Relaxed crystal structures

HgSnS3 (P21/m), relaxed in r2SCAN:
{"group": "P2_1/m", "cell": {"a": 6.898, "b": 3.82, "c": 9.276, "beta": 94.37}, "sites": [["Hg", "2e", 0.1162, 0.25, 0.3084], ["Sn", "2e", 0.4089, 0.25, 0.835], ["S", "2e", 0.1109, 0.25, 0.6602], ["S", "2e", 0.4676, 0.25, 0.3224], ["S", "2e", 0.7217, 0.25, 0.0044]]}

HgSnS3 (C2221), relaxed in r2SCAN:
{"group": "C222_1", "cell": {"a": 15.769, "b": 5.939, "c": 5.833}, "sites": [["Hg", "4a", 0.7574, 0, 0], ["Sn", "4a", 0.0783, 0, 0], ["S", "8c", 0.1547, 0.2579, 0.2438], ["S", "4b", 0, 0.7513, 0.25]]}
